Relaxed structures from a DFT study of As on Al's site at the coherent twin boundary on (111) in Al (Fm-3m)

They can include metastable forms, forms that only their symmetry keeps from distorting, and reference structures, such as a clean host or a free molecule. Many lattices were held, and may come from another functional. Learned potentials proposed many of the starting structures, and made any amorphous part.

A periodic cell with the fault and a point defect at one site (191 Al and 1 As atoms), relaxed in r2SCAN:
192
Lattice="8.4618 -4.8854 0 0 9.7708 0 0 0 36.9409" pbc="T T T"
Al 5.641 -3.257 2.261
Al 8.46 -3.257 2.257
Al 4.231 -0.816 2.257
Al 7.05 -0.814 2.258
Al 2.821 1.628 2.253
Al 5.643 1.629 2.257
Al 1.409 4.072 2.257
Al 4.232 4.072 2.257
Al 7.053 4.072 2.258
Al 0 6.514 2.261
Al 2.821 6.512 2.258
Al 1.41 8.955 2.257
Al 7.055 -4.069 4.567
Al 5.638 -1.626 4.567
Al 8.458 -1.626 4.565
Al 1.411 0.815 4.556
Al 4.23 0.815 4.556
Al 7.048 0.816 4.567
Al 2.821 3.256 4.556
Al 5.645 3.259 4.565
Al 1.411 5.696 4.567
Al 4.231 5.696 4.567
Al 0.003 8.145 4.567
Al 2.821 8.138 4.565
Al 2.821 -0.019 6.847
Al 1.394 2.452 6.847
Al 4.247 2.452 6.847
Al 7.042 -2.437 6.867
Al 0.012 0.007 6.874
Al 5.629 0.007 6.874
Al 8.452 0.005 6.867
Al 7.061 2.449 6.867
Al 2.821 4.872 6.874
Al 5.651 4.89 6.867
Al 1.411 7.317 6.867
Al 4.23 7.317 6.867
Al 5.641 -3.257 9.192
Al 8.437 -3.248 9.192
Al 4.235 -0.84 9.192
Al 7.045 -0.811 9.192
As 2.821 1.628 9.192
Al 5.666 1.638 9.192
Al 1.39 4.088 9.192
Al 4.251 4.088 9.192
Al 7.058 4.075 9.192
Al 0 6.514 9.192
Al 2.821 6.507 9.192
Al 1.406 8.931 9.192
Al 7.042 -2.437 11.516
Al 0.012 0.007 11.51
Al 2.821 -0.019 11.537
Al 5.629 0.007 11.51
Al 8.452 0.005 11.516
Al 7.061 2.449 11.516
Al 1.394 2.452 11.537
Al 4.247 2.452 11.537
Al 2.821 4.872 11.51
Al 5.651 4.89 11.516
Al 1.411 7.317 11.516
Al 4.23 7.317 11.516
Al 7.055 -4.069 13.816
Al 5.638 -1.626 13.816
Al 8.458 -1.626 13.818
Al 1.411 0.815 13.827
Al 4.23 0.815 13.827
Al 7.048 0.816 13.816
Al 2.821 3.256 13.827
Al 5.645 3.259 13.818
Al 1.411 5.696 13.816
Al 4.231 5.696 13.816
Al 0.003 8.145 13.816
Al 2.821 8.138 13.818
Al 5.641 -3.257 16.123
Al 8.46 -3.257 16.126
Al 4.231 -0.816 16.126
Al 7.05 -0.814 16.126
Al 2.821 1.628 16.131
Al 5.643 1.629 16.126
Al 1.409 4.072 16.126
Al 4.232 4.072 16.126
Al 7.053 4.072 16.126
Al 0 6.514 16.123
Al 2.821 6.512 16.126
Al 1.41 8.955 16.126
Al 4.231 -2.443 18.432
Al 7.051 -2.443 18.432
Al 2.821 -0.002 18.43
Al 5.642 -0.001 18.429
Al 1.409 2.444 18.43
Al 4.232 2.444 18.43
Al 7.052 2.442 18.432
Al 0 4.886 18.432
Al 2.821 4.887 18.429
Al 5.641 4.886 18.432
Al 8.461 4.885 18.429
Al 1.41 7.328 18.432
Al 7.05 -4.071 20.735
Al 5.642 -1.63 20.735
Al 8.46 -1.628 20.734
Al 1.409 0.813 20.734
Al 4.232 0.813 20.734
Al 7.053 0.814 20.735
Al 2.821 3.258 20.734
Al 5.643 3.258 20.734
Al 1.41 5.701 20.735
Al 4.232 5.701 20.735
Al -0.001 8.141 20.735
Al 2.821 8.141 20.734
Al 5.641 -3.257 23.039
Al 8.461 -3.257 23.04
Al 4.231 -0.815 23.04
Al 7.051 -0.814 23.04
Al 2.821 1.628 23.041
Al 5.642 1.628 23.04
Al 1.41 4.072 23.04
Al 4.232 4.072 23.04
Al 7.052 4.071 23.04
Al 0 6.514 23.039
Al 2.821 6.513 23.04
Al 1.41 8.956 23.04
Al 4.231 -2.443 25.341
Al 7.051 -2.443 25.341
Al 2.821 0 25.342
Al 5.642 -0.001 25.341
Al 1.41 2.443 25.342
Al 4.231 2.443 25.342
Al 7.052 2.443 25.341
Al 0 4.886 25.341
Al 2.821 4.887 25.341
Al 5.642 4.886 25.341
Al 8.461 4.885 25.341
Al 1.41 7.327 25.341
Al 7.051 -4.071 27.662
Al 2.821 -1.629 27.662
Al 5.641 -1.629 27.662
Al 1.41 0.814 27.662
Al 4.231 0.814 27.662
Al 7.052 0.814 27.662
Al 0 3.257 27.662
Al 2.821 3.257 27.662
Al 5.641 3.257 27.662
Al 1.41 5.7 27.662
Al 4.231 5.7 27.662
Al 0 8.142 27.662
Al 4.231 -2.443 29.984
Al 7.051 -2.443 29.984
Al 2.821 0 29.983
Al 5.642 -0.001 29.983
Al 1.41 2.443 29.983
Al 4.231 2.443 29.983
Al 7.052 2.443 29.984
Al 0 4.886 29.984
Al 2.821 4.887 29.983
Al 5.642 4.886 29.984
Al 8.461 4.885 29.983
Al 1.41 7.327 29.984
Al 5.641 -3.257 32.285
Al 8.461 -3.257 32.284
Al 4.231 -0.815 32.284
Al 7.051 -0.814 32.284
Al 2.821 1.628 32.283
Al 5.642 1.628 32.284
Al 1.41 4.072 32.284
Al 4.232 4.072 32.284
Al 7.052 4.071 32.284
Al 0 6.514 32.285
Al 2.821 6.513 32.284
Al 1.41 8.956 32.284
Al 7.05 -4.071 34.589
Al 5.642 -1.63 34.589
Al 8.46 -1.628 34.59
Al 1.409 0.813 34.59
Al 4.232 0.813 34.59
Al 7.053 0.814 34.589
Al 2.821 3.258 34.59
Al 5.643 3.258 34.59
Al 1.41 5.701 34.589
Al 4.232 5.701 34.589
Al -0.001 8.141 34.589
Al 2.821 8.141 34.59
Al 4.231 -2.443 36.893
Al 7.051 -2.443 36.893
Al 2.821 -0.002 36.894
Al 5.642 -0.001 36.895
Al 1.409 2.444 36.894
Al 4.232 2.444 36.894
Al 7.052 2.442 36.893
Al 0 4.886 36.893
Al 2.821 4.887 36.895
Al 5.641 4.886 36.893
Al 8.461 4.885 36.895
Al 1.41 7.328 36.893

A periodic cell with the fault and a point defect at one site (191 Al and 1 As atoms), relaxed in r2SCAN:
192
Lattice="8.4618 -4.8854 0 0 9.7708 0 0 0 36.9409" pbc="T T T"
Al 5.634 -3.253 2.256
Al 1.408 -0.813 2.254
Al 4.225 -0.811 2.263
Al 7.052 -0.82 2.263
Al 0 1.626 2.254
Al 2.828 1.633 2.256
Al 5.646 1.632 2.263
Al 1.41 4.065 2.263
Al 4.236 4.074 2.263
Al 7.054 4.072 2.254
Al 0 6.505 2.256
Al 2.815 6.517 2.263
Al 7.03 -4.059 4.537
Al 1.431 0.826 4.537
Al 0 8.118 4.537
Al 2.809 -1.622 4.573
Al 5.632 -1.626 4.568
Al 4.238 0.821 4.568
Al 7.054 0.805 4.568
Al 0 3.243 4.573
Al 2.83 3.259 4.568
Al 5.653 3.264 4.573
Al 1.408 5.69 4.568
Al 4.224 5.707 4.568
As 0 0 6.782
Al 4.233 -2.444 6.872
Al 7.043 -2.421 6.872
Al 2.844 -0.004 6.872
Al 5.641 0 6.871
Al 4.229 2.441 6.872
Al 7.037 2.424 6.872
Al 1.419 2.465 6.872
Al 0 4.888 6.872
Al 2.821 4.885 6.871
Al 5.618 4.882 6.872
Al 1.425 7.31 6.872
Al 5.656 -3.265 9.187
Al 1.416 -0.817 9.202
Al 4.239 -0.821 9.196
Al 7.054 -0.804 9.196
Al 0 1.635 9.202
Al 2.806 1.62 9.187
Al 5.631 1.625 9.196
Al 1.408 4.082 9.196
Al 4.223 4.064 9.196
Al 7.046 4.068 9.202
Al 0 6.531 9.187
Al 2.831 6.51 9.196
Al 4.237 -2.446 11.517
Al 7.052 -2.44 11.516
Al 0 0 11.513
Al 2.822 -0.002 11.516
Al 5.641 0 11.519
Al 1.41 2.445 11.516
Al 4.225 2.439 11.517
Al 7.049 2.442 11.516
Al 0 4.892 11.517
Al 2.821 4.885 11.519
Al 5.639 4.884 11.516
Al 1.413 7.328 11.516
Al 7.052 -4.071 13.82
Al 2.823 -1.63 13.816
Al 5.641 -1.629 13.822
Al 1.41 0.814 13.82
Al 4.231 0.815 13.822
Al 7.052 0.814 13.822
Al 0 3.259 13.816
Al 2.821 3.257 13.822
Al 5.639 3.256 13.816
Al 1.41 5.7 13.822
Al 4.231 5.7 13.822
Al 0 8.142 13.82
Al 5.64 -3.256 16.126
Al 1.412 -0.815 16.124
Al 4.232 -0.815 16.127
Al 7.051 -0.813 16.127
Al 0 1.63 16.124
Al 2.822 1.629 16.126
Al 5.64 1.628 16.127
Al 1.41 4.072 16.127
Al 4.23 4.071 16.127
Al 7.05 4.07 16.124
Al 0 6.513 16.126
Al 2.822 6.513 16.127
Al 4.231 -2.442 18.432
Al 7.051 -2.442 18.432
Al 0 0 18.427
Al 2.821 0 18.432
Al 5.641 0 18.432
Al 1.411 2.443 18.432
Al 4.231 2.443 18.432
Al 7.051 2.442 18.432
Al 0 4.885 18.432
Al 2.821 4.885 18.432
Al 5.641 4.886 18.432
Al 1.41 7.328 18.432
Al 7.052 -4.072 20.734
Al 2.821 -1.629 20.735
Al 5.641 -1.628 20.733
Al 1.409 0.814 20.734
Al 4.231 0.814 20.733
Al 7.051 0.814 20.733
Al 0 3.257 20.735
Al 2.821 3.257 20.733
Al 5.641 3.257 20.735
Al 1.41 5.7 20.733
Al 4.231 5.7 20.733
Al 0 8.143 20.734
Al 5.641 -3.257 23.039
Al 1.41 -0.814 23.042
Al 4.232 -0.815 23.04
Al 7.052 -0.813 23.04
Al 0 1.629 23.042
Al 2.821 1.629 23.039
Al 5.64 1.628 23.04
Al 1.41 4.072 23.04
Al 4.23 4.071 23.04
Al 7.051 4.071 23.042
Al 0 6.513 23.039
Al 2.821 6.514 23.04
Al 4.231 -2.443 25.341
Al 7.051 -2.443 25.341
Al 0 0 25.341
Al 2.821 0.001 25.341
Al 5.641 0 25.34
Al 1.411 2.443 25.341
Al 4.23 2.442 25.341
Al 7.052 2.442 25.341
Al 0 4.886 25.341
Al 2.821 4.885 25.34
Al 5.641 4.886 25.341
Al 1.41 7.328 25.341
Al 7.051 -4.071 27.661
Al 2.822 -1.629 27.662
Al 5.641 -1.628 27.662
Al 1.41 0.814 27.661
Al 4.231 0.814 27.662
Al 7.051 0.814 27.662
Al 0 3.258 27.662
Al 2.821 3.257 27.662
Al 5.64 3.256 27.662
Al 1.411 5.699 27.662
Al 4.231 5.7 27.662
Al 0 8.142 27.661
Al 4.23 -2.442 29.983
Al 7.051 -2.442 29.984
Al 0 0 29.983
Al 2.821 0 29.984
Al 5.641 0 29.984
Al 1.411 2.443 29.984
Al 4.231 2.443 29.983
Al 7.051 2.442 29.984
Al 0 4.885 29.983
Al 2.821 4.885 29.984
Al 5.641 4.886 29.984
Al 1.41 7.328 29.984
Al 5.641 -3.257 32.284
Al 1.411 -0.815 32.284
Al 4.232 -0.815 32.282
Al 7.051 -0.813 32.282
Al 0 1.63 32.284
Al 2.821 1.629 32.284
Al 5.64 1.628 32.282
Al 1.41 4.072 32.282
Al 4.23 4.071 32.282
Al 7.05 4.071 32.284
Al 0 6.514 32.284
Al 2.821 6.513 32.282
Al 7.05 -4.07 34.59
Al 2.821 -1.629 34.59
Al 5.641 -1.628 34.59
Al 1.412 0.815 34.59
Al 4.231 0.815 34.59
Al 7.052 0.814 34.59
Al 0 3.258 34.59
Al 2.821 3.257 34.59
Al 5.64 3.256 34.59
Al 1.41 5.699 34.59
Al 4.23 5.7 34.59
Al 0 8.14 34.59
Al 4.228 -2.441 36.892
Al 7.051 -2.441 36.893
Al 0 0 36.891
Al 2.822 0 36.893
Al 5.641 0 36.899
Al 1.411 2.444 36.893
Al 4.234 2.444 36.892
Al 7.051 2.441 36.893
Al 0 4.882 36.892
Al 2.821 4.885 36.899
Al 5.64 4.886 36.893
Al 1.411 7.327 36.893

A periodic cell with the fault and a point defect at one site (191 Al and 1 As atoms), relaxed in r2SCAN:
192
Lattice="8.4618 -4.8854 0 0 9.7708 0 0 0 36.9409" pbc="T T T"
Al 8.448 -3.249 2.242
Al 2.834 1.636 2.242
Al 1.41 8.941 2.242
Al 5.634 -3.25 2.261
Al 4.217 -0.806 2.269
Al 7.042 -0.811 2.261
Al 5.649 1.635 2.261
Al 1.41 4.055 2.269
Al 4.24 4.074 2.261
Al 7.066 4.079 2.269
Al 0.002 6.504 2.261
Al 2.818 6.504 2.261
Al 5.64 -1.628 4.569
Al 8.449 -1.609 4.568
As 1.41 0.814 4.59
Al 4.254 0.815 4.568
Al 7.051 0.814 4.567
Al 8.451 3.236 4.568
Al 2.833 3.277 4.568
Al 5.643 3.258 4.569
Al 1.41 5.698 4.569
Al 4.231 5.7 4.567
Al 7.028 5.701 4.568
Al 2.831 8.121 4.568
Al 7.065 -2.451 6.864
Al 4.241 -2.446 6.87
Al 2.838 -0.01 6.894
Al 5.649 -0.007 6.87
Al 4.217 2.435 6.864
Al 7.041 2.439 6.87
Al 1.41 2.463 6.894
Al 0.002 4.896 6.87
Al 2.819 4.896 6.87
Al 5.633 4.878 6.87
Al 8.444 4.875 6.894
Al 1.41 7.344 6.864
Al 5.645 -3.259 9.19
Al 1.41 -0.813 9.201
Al 4.237 -0.818 9.19
Al 7.056 -0.817 9.19
Al 0.001 1.628 9.201
Al 2.819 1.628 9.201
Al 5.637 1.626 9.19
Al 1.41 4.079 9.19
Al 4.227 4.069 9.19
Al 7.045 4.067 9.19
Al 0 6.519 9.19
Al 2.821 6.519 9.19
Al 4.231 -2.444 11.514
Al 7.049 -2.441 11.515
Al 2.823 -0.001 11.521
Al 5.642 0 11.514
Al 1.41 2.446 11.521
Al 4.233 2.444 11.515
Al 7.051 2.442 11.514
Al -0.001 4.886 11.514
Al 2.821 4.886 11.514
Al 5.64 4.885 11.514
Al 8.459 4.884 11.521
Al 1.41 7.326 11.515
Al 7.05 -4.07 13.817
Al 5.64 -1.628 13.818
Al 8.46 -1.628 13.817
Al 1.41 0.814 13.82
Al 4.232 0.815 13.817
Al 7.051 0.814 13.818
Al 2.822 3.258 13.817
Al 5.642 3.257 13.818
Al 1.41 5.699 13.818
Al 4.231 5.7 13.818
Al 0 8.141 13.817
Al 2.821 8.141 13.817
Al 5.64 -3.257 16.125
Al 8.461 -3.256 16.123
Al 4.231 -0.814 16.124
Al 7.051 -0.813 16.125
Al 2.822 1.629 16.123
Al 5.642 1.628 16.125
Al 1.41 4.071 16.124
Al 4.231 4.072 16.125
Al 7.052 4.071 16.124
Al -0.001 6.513 16.125
Al 2.821 6.513 16.125
Al 1.41 8.955 16.123
Al 4.231 -2.444 18.428
Al 7.051 -2.442 18.427
Al 0 0 18.429
Al 2.82 0 18.429
Al 5.642 0 18.428
Al 1.41 2.442 18.429
Al 4.232 2.443 18.427
Al 7.051 2.442 18.428
Al -0.001 4.886 18.428
Al 2.821 4.886 18.428
Al 5.64 4.886 18.428
Al 1.41 7.327 18.427
Al 7.051 -4.071 20.732
Al 2.821 -1.629 20.732
Al 5.641 -1.628 20.731
Al 1.41 0.814 20.733
Al 4.231 0.815 20.732
Al 7.051 0.814 20.732
Al -0.001 3.257 20.732
Al 2.821 3.257 20.732
Al 5.641 3.257 20.731
Al 1.41 5.7 20.731
Al 4.231 5.7 20.732
Al 0 8.142 20.732
Al 5.641 -3.257 23.038
Al 1.41 -0.815 23.038
Al 4.231 -0.814 23.038
Al 7.051 -0.814 23.038
Al -0.001 1.629 23.038
Al 2.821 1.629 23.038
Al 5.642 1.629 23.038
Al 1.41 4.071 23.038
Al 4.231 4.071 23.038
Al 7.052 4.071 23.038
Al 0 6.513 23.038
Al 2.821 6.513 23.038
Al 4.231 -2.443 25.339
Al 7.051 -2.442 25.339
Al 0 0 25.338
Al 2.82 0 25.338
Al 5.642 0 25.339
Al 1.41 2.443 25.338
Al 4.232 2.443 25.339
Al 7.051 2.442 25.339
Al 0 4.886 25.339
Al 2.821 4.886 25.339
Al 5.64 4.885 25.339
Al 1.41 7.327 25.339
Al 7.051 -4.071 27.661
Al 2.82 -1.629 27.661
Al 5.64 -1.628 27.661
Al 1.41 0.814 27.66
Al 4.231 0.815 27.661
Al 7.051 0.814 27.662
Al 0 3.257 27.661
Al 2.821 3.257 27.661
Al 5.642 3.257 27.661
Al 1.41 5.699 27.661
Al 4.231 5.7 27.662
Al 0 8.142 27.661
Al 4.231 -2.443 29.981
Al 7.051 -2.442 29.982
Al 2.822 -0.001 29.983
Al 5.642 0 29.981
Al 1.41 2.444 29.983
Al 4.232 2.443 29.982
Al 7.051 2.442 29.981
Al 0 4.886 29.981
Al 2.821 4.886 29.981
Al 5.64 4.886 29.981
Al 8.461 4.885 29.983
Al 1.41 7.327 29.982
Al 5.641 -3.257 32.283
Al 8.46 -3.256 32.283
Al 4.232 -0.815 32.285
Al 7.051 -0.814 32.283
Al 2.822 1.629 32.283
Al 5.642 1.629 32.283
Al 1.41 4.072 32.285
Al 4.231 4.072 32.283
Al 7.051 4.071 32.285
Al 0 6.513 32.283
Al 2.821 6.513 32.283
Al 1.41 8.955 32.283
Al 7.05 -4.07 34.589
Al 5.639 -1.627 34.588
Al 8.46 -1.628 34.589
Al 1.41 0.814 34.584
Al 4.232 0.815 34.589
Al 7.051 0.814 34.594
Al 2.822 3.258 34.589
Al 5.643 3.258 34.588
Al 1.41 5.697 34.588
Al 4.231 5.7 34.594
Al 0 8.141 34.589
Al 2.821 8.141 34.589
Al 4.227 -2.44 36.897
Al 7.048 -2.44 36.898
Al 0.002 0.001 36.889
Al 2.819 0.001 36.889
Al 5.637 0.002 36.897
Al 1.41 2.441 36.889
Al 4.235 2.445 36.898
Al 7.055 2.445 36.897
Al 0.001 4.881 36.897
Al 2.82 4.881 36.897
Al 5.645 4.887 36.897
Al 1.41 7.324 36.898

A periodic cell with the fault and a point defect at one site (191 Al and 1 As atoms), relaxed in r2SCAN:
192
Lattice="8.4618 -4.8854 0 0 9.7708 0 0 0 36.9409" pbc="T T T"
Al 5.641 -3.257 2.261
Al 8.438 -3.258 2.261
Al 4.244 -0.835 2.261
Al 7.052 -0.815 2.261
As 2.821 1.628 2.261
Al 5.665 1.628 2.261
Al 1.399 4.092 2.261
Al 4.242 4.092 2.261
Al 7.051 4.071 2.261
Al 0 6.514 2.261
Al 2.821 6.515 2.261
Al 1.398 8.936 2.261
Al 2.821 -1.614 4.562
Al 5.648 -1.631 4.568
Al 1.395 0.806 4.588
Al 4.246 0.806 4.588
Al 7.057 0.809 4.568
Al 0.012 3.25 4.562
Al 5.629 3.25 4.562
Al 2.821 3.274 4.588
Al 8.455 3.255 4.568
Al 1.412 5.707 4.568
Al 4.229 5.707 4.568
Al 7.046 5.695 4.568
Al 4.23 -2.439 6.869
Al 7.055 -2.444 6.869
Al 2.821 0.002 6.877
Al 5.643 -0.001 6.868
Al 1.412 2.442 6.877
Al 4.229 2.442 6.877
Al 7.048 2.441 6.869
Al 0.003 4.883 6.869
Al 2.821 4.888 6.868
Al 5.638 4.883 6.869
Al 8.46 4.884 6.868
Al 1.411 7.332 6.869
Al 5.641 -3.257 9.192
Al 8.461 -3.258 9.194
Al 4.232 -0.815 9.194
Al 7.053 -0.815 9.195
Al 2.821 1.628 9.198
Al 5.642 1.627 9.194
Al 1.411 4.073 9.194
Al 4.23 4.073 9.194
Al 7.05 4.071 9.195
Al 0 6.514 9.192
Al 2.821 6.515 9.195
Al 1.409 8.956 9.194
Al 4.232 -2.442 11.517
Al 7.052 -2.444 11.517
Al 2.821 -0.001 11.516
Al 5.642 -0.001 11.515
Al 1.409 2.443 11.516
Al 4.232 2.443 11.516
Al 7.051 2.442 11.517
Al 0.001 4.886 11.517
Al 2.821 4.887 11.515
Al 5.64 4.886 11.517
Al 8.461 4.885 11.515
Al 1.41 7.329 11.517
Al 5.642 -1.63 13.819
Al 8.461 -1.628 13.818
Al 1.409 0.814 13.817
Al 4.232 0.814 13.817
Al 7.053 0.814 13.819
Al 2.821 3.258 13.817
Al 5.642 3.258 13.818
Al 8.461 3.256 13.819
Al 1.41 5.701 13.819
Al 4.232 5.701 13.819
Al 7.05 5.699 13.819
Al 2.821 8.141 13.818
Al 5.641 -3.257 16.123
Al 8.461 -3.257 16.124
Al 4.231 -0.815 16.124
Al 7.052 -0.814 16.124
Al 2.821 1.628 16.125
Al 5.642 1.629 16.124
Al 1.409 4.072 16.124
Al 4.232 4.072 16.124
Al 7.051 4.071 16.124
Al 0 6.514 16.123
Al 2.821 6.514 16.124
Al 1.41 8.955 16.124
Al 4.231 -2.443 18.427
Al 7.051 -2.443 18.427
Al -0.001 0 18.428
Al 2.821 0 18.429
Al 5.642 0 18.428
Al 1.411 2.442 18.429
Al 4.23 2.442 18.429
Al 7.052 2.443 18.427
Al 0 4.886 18.427
Al 2.821 4.886 18.428
Al 5.641 4.886 18.427
Al 1.41 7.328 18.427
Al 7.051 -4.071 20.731
Al 2.821 -1.629 20.731
Al 5.641 -1.629 20.731
Al 1.41 0.814 20.731
Al 4.231 0.814 20.731
Al 7.052 0.814 20.731
Al 0 3.257 20.731
Al 2.821 3.257 20.731
Al 5.641 3.257 20.731
Al 1.41 5.7 20.731
Al 4.231 5.7 20.731
Al 0 8.142 20.731
Al 5.641 -3.257 23.038
Al 1.41 -0.815 23.038
Al 4.231 -0.815 23.038
Al 7.052 -0.814 23.038
Al -0.001 1.628 23.038
Al 2.821 1.628 23.036
Al 5.642 1.628 23.038
Al 1.41 4.072 23.038
Al 4.231 4.072 23.038
Al 7.051 4.071 23.038
Al 0 6.514 23.038
Al 2.821 6.514 23.038
Al 4.232 -2.443 25.34
Al 7.05 -2.443 25.34
Al 2.821 0 25.339
Al 5.642 -0.001 25.339
Al 1.411 2.442 25.339
Al 4.23 2.442 25.339
Al 7.053 2.442 25.34
Al 0 4.887 25.34
Al 2.821 4.887 25.339
Al 5.641 4.887 25.34
Al 8.461 4.885 25.339
Al 1.409 7.327 25.34
Al 7.05 -4.071 27.659
Al 2.821 -1.629 27.66
Al 5.641 -1.63 27.659
Al 1.409 0.813 27.662
Al 4.233 0.813 27.662
Al 7.053 0.815 27.659
Al 0 3.257 27.66
Al 2.821 3.259 27.662
Al 5.641 3.257 27.66
Al 1.409 5.7 27.659
Al 4.232 5.7 27.659
Al 0 8.141 27.659
Al 4.231 -2.443 29.981
Al 7.052 -2.442 29.981
Al 2.821 -0.001 29.983
Al 5.642 -0.001 29.984
Al 1.41 2.443 29.983
Al 4.232 2.443 29.983
Al 7.051 2.443 29.981
Al 0 4.885 29.981
Al 2.821 4.887 29.984
Al 5.641 4.885 29.981
Al 8.461 4.885 29.984
Al 1.411 7.328 29.981
Al 5.641 -3.257 32.286
Al 1.41 -0.815 32.283
Al 4.231 -0.815 32.283
Al 7.05 -0.813 32.282
Al -0.001 1.628 32.283
Al 2.821 1.628 32.279
Al 5.642 1.628 32.283
Al 1.41 4.072 32.283
Al 4.231 4.072 32.283
Al 7.053 4.072 32.282
Al 0 6.514 32.286
Al 2.821 6.512 32.282
Al 7.055 -4.07 34.593
Al 5.638 -1.626 34.593
Al 8.459 -1.627 34.595
Al 1.412 0.815 34.585
Al 4.229 0.815 34.585
Al 7.048 0.816 34.593
Al 2.821 3.255 34.585
Al 5.644 3.258 34.595
Al 1.411 5.696 34.593
Al 4.23 5.696 34.593
Al 0.003 8.145 34.593
Al 2.821 8.139 34.595
Al 7.046 -2.438 36.896
Al 0.012 0.007 36.902
Al 2.821 -0.015 36.875
Al 5.629 0.007 36.902
Al 8.455 0.003 36.896
Al 7.057 2.447 36.896
Al 1.397 2.45 36.875
Al 4.244 2.45 36.875
Al 2.821 4.872 36.902
Al 5.648 4.888 36.896
Al 1.411 7.321 36.896
Al 4.23 7.321 36.896
